Relaxed surfaces of S3Sc5C2 (R-3m)

Miller indices refer to the conventional cell with roughly a = 3.5 Å, c = 44.8 Å. A slab's termination, or an adsorbate's site, needn't be the most stable one. Unless it was free, the lattice is the bulk crystal's, which may come from another functional.

A (1 0 -1 10) slab (10 C, 15 S and 25 Sc atoms), relaxed in r2SCAN:
50
Lattice="3.4855 0 0 0 18.0242 0 0 0 25.3334" pbc="T T F"
S 1.743 9.899 7.402
S 1.743 13.651 7.366
S 1.743 2.819 7.531
Sc 0 11.749 7.629
Sc 0 4.851 7.746
Sc 0 15.872 7.668
C 1.743 6.351 7.867
Sc 0 7.898 7.902
C 1.743 17.281 7.856
Sc 0 0.9 7.958
Sc 1.743 13.506 10.038
Sc 1.743 6.515 10.091
S 0 11.643 10.093
S 0 15.386 10.132
Sc 1.743 17.459 10.093
C 0 0.983 10.218
S 0 4.504 10.224
C 0 8.118 10.16
Sc 1.743 9.645 10.27
Sc 1.743 2.551 10.362
Sc 0 8.233 12.488
Sc 0 1.12 12.569
C 1.743 9.808 12.622
S 1.743 13.37 12.62
C 1.743 2.649 12.711
S 1.743 6.229 12.667
Sc 0 15.241 12.667
S 1.743 17.112 12.713
Sc 0 4.224 12.845
Sc 0 11.337 12.765
Sc 1.743 9.906 14.971
Sc 1.743 2.812 15.063
S 0 7.953 15.109
C 0 11.475 15.116
S 0 0.814 15.241
C 0 4.34 15.174
Sc 1.743 5.942 15.243
Sc 1.743 13.022 15.241
S 0 15.096 15.201
Sc 1.743 16.975 15.295
Sc 0 4.559 17.431
Sc 0 11.558 17.376
C 1.743 6.106 17.466
C 1.743 13.201 17.478
Sc 0 7.606 17.587
Sc 0 0.708 17.704
Sc 0 14.609 17.665
S 1.743 9.638 17.803
S 1.743 2.558 17.932
S 1.743 16.831 17.967

A (10-17) slab (8 C, 12 S and 20 Sc atoms), relaxed in r2SCAN with the first 15 atoms held:
40
Lattice="3.4855 0 0 -1.7428 16.5299 0 0 0 25.6765" pbc="T T F"
Sc 0 6.377 10.809
C 1.743 7.858 11.224
Sc 0 9.414 11.603
S 1.743 11.385 11.787
Sc 0 13.357 11.971
C 1.743 14.912 12.35
Sc 0 16.393 12.765
S 0 1.913 12.912
Sc 1.743 3.763 13.152
S 0 5.614 13.393
Sc 1.743 7.663 13.54
C 0 9.145 13.954
Sc 1.743 10.7 14.334
S 0 12.671 14.518
Sc 1.743 14.643 14.701
S 1.743 15.92 7.265
Sc 1.743 1.028 7.657
S 0 3.021 7.745
Sc 1.743 5.122 8.256
C 0 6.527 8.612
Sc 1.743 8.126 8.946
S 0 10.092 8.872
Sc 1.743 12.072 9.375
C 0 13.513 9.758
Sc 1.743 15.044 9.877
S 1.743 0.609 10.121
Sc 0 2.476 10.401
S 1.743 4.313 10.655
C 0 16.168 15.076
Sc 0 1.183 15.409
S 1.743 3.283 15.705
Sc 0 5.206 15.908
Sc 0 8.965 16.218
S 1.743 6.98 16.346
C 1.743 10.495 16.534
Sc 0 11.934 16.91
Sc 0 15.853 17.282
S 1.743 13.916 17.434
C 0 0.952 17.652
Sc 1.743 2.233 17.992
